Relaxed surfaces of Cr2P (Pnma)

Miller indices refer to the conventional cell with roughly a = 6.0 Å, b = 3.4 Å, c = 7.2 Å. A slab's termination, or an adsorbate's site, needn't be the most stable one. Unless it was free, the lattice is the bulk crystal's, which may come from another functional.

A (112) slab (80 Cr and 40 P atoms), relaxed in r2SCAN:
120
Lattice="10.0848 0 0 -4.8971 13.168 0 0 0 24.8525" pbc="T T F"
Cr 7.914 1.616 6.859
Cr 5.466 8.2 6.859
P -1.058 3.714 7.127
P -3.507 10.298 7.127
P 1.898 1.847 7.267
P -0.55 8.431 7.267
Cr 3.877 3.185 7.566
Cr -1.256 6.063 7.646
Cr 1.428 9.769 7.566
Cr -3.704 12.647 7.646
Cr 3.809 0.427 7.869
P 5.806 1.673 7.869
Cr 3.953 5.832 7.86
Cr 1.361 7.011 7.869
P 3.358 8.257 7.869
Cr 1.504 12.416 7.86
Cr 1.287 4.185 8.016
Cr -1.162 10.769 8.016
Cr 6.696 3.957 8.117
Cr 4.247 10.541 8.117
P 6.374 6.389 8.202
P 3.926 12.973 8.202
Cr -0.121 1.83 8.416
Cr -2.569 8.414 8.416
Cr -1.099 3.911 9.494
Cr -3.547 10.495 9.494
P 3.121 4.141 9.629
P 0.157 5.854 9.569
P 0.673 10.725 9.629
P -2.291 12.438 9.569
Cr 2.253 1.762 9.827
Cr -0.195 8.346 9.827
Cr 7.539 1.462 9.889
Cr 4.975 2.637 9.934
Cr 5.091 8.046 9.889
Cr 2.526 9.221 9.934
Cr 5.136 5.312 10.035
Cr 2.688 11.896 10.035
Cr 2.534 6.462 10.293
Cr 0.085 13.046 10.293
Cr -2.263 6.256 10.378
Cr -4.711 12.84 10.378
P 6.938 3.821 10.614
P 4.489 10.405 10.614
P -0.121 2.144 10.765
Cr 1.127 4.091 10.818
P -2.569 8.728 10.765
Cr -1.321 10.675 10.818
P 3.889 1.704 11.759
Cr 0.165 6.332 11.799
P 1.441 8.288 11.759
Cr -2.284 12.916 11.799
P 6.864 0.001 11.904
P 4.415 6.585 11.904
Cr 3.501 4.186 12.145
Cr 1.052 10.77 12.145
Cr -1.276 3.943 12.302
Cr -3.724 10.527 12.302
Cr 8.846 1.115 12.443
Cr 6.258 5.148 12.409
Cr 6.398 7.699 12.443
Cr 3.81 11.732 12.409
Cr 6.295 2.32 12.551
Cr 3.847 8.904 12.551
Cr 1.519 2.076 12.707
Cr -0.93 8.66 12.707
P -1.844 6.262 12.948
P -4.292 12.846 12.948
P 1.13 4.559 13.093
Cr 2.406 6.515 13.054
P -1.318 11.143 13.093
Cr -0.042 13.099 13.054
Cr 3.892 2.172 14.034
Cr 1.444 8.756 14.034
P 5.14 4.119 14.088
P 2.692 10.703 14.088
P 8.167 2.442 14.239
P 5.718 9.026 14.239
Cr 7.283 0.006 14.474
Cr 4.834 6.59 14.474
Cr 0.038 6.385 14.559
Cr -2.411 12.969 14.559
Cr -0.116 0.95 14.818
Cr -2.565 7.534 14.818
Cr 0.045 3.626 14.918
Cr -2.404 10.21 14.918
Cr 2.766 4.501 15.025
Cr 7.565 4.801 14.963
Cr 0.318 11.085 15.025
Cr 5.117 11.385 14.963
P 1.899 2.122 15.224
P -0.55 8.706 15.224
P 4.862 0.409 15.283
P 2.414 6.993 15.283
Cr 6.118 2.352 15.358
Cr 3.67 8.936 15.358
Cr 5.141 4.433 16.436
Cr 2.692 11.017 16.436
Cr 8.409 2.306 16.735
P 6.282 6.458 16.65
Cr 5.96 8.89 16.735
P 3.833 13.042 16.65
Cr 3.733 2.078 16.836
Cr 1.284 8.662 16.836
Cr 1.067 0.431 16.992
P -0.787 4.589 16.983
Cr 1.211 5.836 16.983
Cr -1.382 7.015 16.992
P -3.235 11.173 16.983
Cr -1.238 12.42 16.983
Cr 6.276 0.2 17.206
Cr 3.827 6.784 17.206
Cr 1.143 3.078 17.286
Cr -1.305 9.662 17.286
P 3.121 4.416 17.585
P 0.673 11 17.585
P 6.078 2.549 17.726
P 3.629 9.133 17.726
Cr 7.19 4.647 17.994
Cr 4.742 11.231 17.994
